Relaxed structures: P-6m2 InSe(0001) on Fm-3m Rb2SnCl6(111)

3 cells of InSe(0001) on 1 of Rb2SnCl6(111), with [1-100] along [10-1]; the film is strained by +1.6% and +1.6% in the plane and −1.0% along its normal. The learned potential PET-MAD placed the film on the substrate, for up to three pairs of terminations. DFT then relaxed up to 6 Å on each side of the interface, with the rest of the substrate held and the rest of the film rigid, and the same atoms of each slab alone.

The interface (24 Cl, 24 In, 8 Rb, 24 Se and 4 Sn atoms), relaxed in r2SCAN+rVV10:
84
Lattice="7.087 0 0 -3.5435 6.1376 0 0 0 67.2" pbc="T T F"
Cl 1.737 1.01 6.713
Cl 5.344 1.005 6.718
Cl 3.543 4.129 6.711
Rb 0 4.092 6.88
Sn 0.002 0 8.092
Cl -0.003 1.983 9.541
Cl -1.826 5.146 9.542
Cl 1.827 5.145 9.539
Rb 3.544 2.048 9.611
Rb 0 0 12.484
Cl 3.544 0.051 12.52
Cl 1.816 3.043 12.52
Cl 5.271 3.043 12.52
Sn 3.543 2.046 13.931
Cl 1.816 1.048 15.341
Cl 5.271 1.048 15.341
Cl 3.544 4.041 15.341
Rb 0 4.092 15.378
Rb 3.543 2.046 18.271
Cl 0 2.097 18.307
Cl -1.728 5.089 18.307
Cl 1.728 5.089 18.307
Sn 0 4.092 19.718
Cl -1.728 3.094 21.128
Cl 1.728 3.094 21.128
Cl 0 6.087 21.128
Rb 0 0 21.164
Rb 0 4.103 24.045
Cl 1.704 1.007 24.098
Cl 5.371 0.991 24.1
Cl 3.55 4.175 24.096
Sn -0.001 0.011 25.562
Rb 3.539 2.062 26.683
Cl -0.013 2.032 26.924
Cl -1.79 5.145 26.923
Cl 1.796 5.128 26.922
Se 0.004 0.014 30.132
Se 0.004 4.106 30.12
Se 3.549 2.061 30.194
In -1.141 2.06 31.372
In 2.349 4.136 31.372
In -1.194 6.123 31.371
In 2.367 0.015 34.162
In -1.175 2.062 34.162
In 2.365 4.108 34.162
Se 0.005 0.016 35.386
Se 3.548 2.062 35.386
Se 0.005 4.107 35.386
Se -1.167 2.029 38.494
Se 2.376 4.075 38.494
Se -1.167 6.121 38.494
In 1.195 2.029 39.725
In -2.349 4.075 39.725
In 1.195 6.121 39.725
In 1.191 2.025 42.518
In 4.734 4.071 42.518
In 1.191 6.117 42.518
Se 5.915 2.025 43.749
Se 2.372 4.071 43.749
Se -1.172 6.117 43.749
Se 0.009 0.02 46.857
Se 3.553 2.066 46.857
Se 0.009 4.112 46.857
In 2.371 0.02 48.089
In -1.172 2.066 48.089
In 2.371 4.112 48.089
In 2.367 0.015 50.881
In -1.176 2.061 50.881
In 2.367 4.107 50.881
Se 0.005 0.016 52.113
Se 3.548 2.062 52.113
Se 0.005 4.107 52.113
Se -1.167 2.029 55.221
Se 2.376 4.075 55.221
Se -1.167 6.121 55.221
In 1.195 2.029 56.452
In -2.349 4.075 56.452
In 1.195 6.121 56.452
In 1.2 2.026 59.245
In -2.343 4.071 59.245
In 1.2 6.117 59.245
Se -1.162 2.027 60.48
Se 2.381 4.072 60.48
Se -1.162 6.118 60.48

The strained slab of P-6m2 InSe(0001) alone (24 In and 24 Se atoms), relaxed in r2SCAN+rVV10:
48
Lattice="7.087 0 0 -3.5435 6.1376 0 0 0 44.8" pbc="T T F"
Se 0.01 0.013 7.223
Se 3.552 2.06 7.223
Se 0.009 4.105 7.224
In 2.371 0.013 8.457
In -1.173 2.058 8.457
In 2.371 4.106 8.457
In 2.366 0.018 11.255
In -1.178 2.064 11.255
In 2.365 4.109 11.255
Se 0.003 0.018 12.484
Se 3.546 2.064 12.484
Se 0.003 4.11 12.484
Se -1.169 2.032 15.592
Se 2.374 4.078 15.592
Se -1.169 6.123 15.592
In 1.193 2.032 16.823
In -2.351 4.078 16.823
In 1.193 6.124 16.823
In 1.189 2.028 19.615
In 4.732 4.074 19.615
In 1.189 6.119 19.615
Se 5.913 2.028 20.847
Se 2.37 4.074 20.847
Se -1.174 6.12 20.847
Se 0.007 0.023 23.955
Se 3.551 2.068 23.955
Se 0.007 4.114 23.955
In 2.369 0.023 25.186
In -1.174 2.068 25.186
In 2.369 4.114 25.186
In 2.365 0.018 27.978
In -1.178 2.064 27.978
In 2.365 4.11 27.978
Se 0.003 0.018 29.211
Se 3.546 2.064 29.211
Se 0.003 4.11 29.211
Se -1.169 2.032 32.319
Se 2.374 4.078 32.319
Se -1.169 6.123 32.319
In 1.193 2.032 33.55
In -2.351 4.078 33.55
In 1.193 6.124 33.55
In 1.198 2.028 36.343
In -2.345 4.074 36.343
In 1.198 6.12 36.343
Se -1.164 2.029 37.577
Se 2.379 4.075 37.577
Se -1.164 6.121 37.577
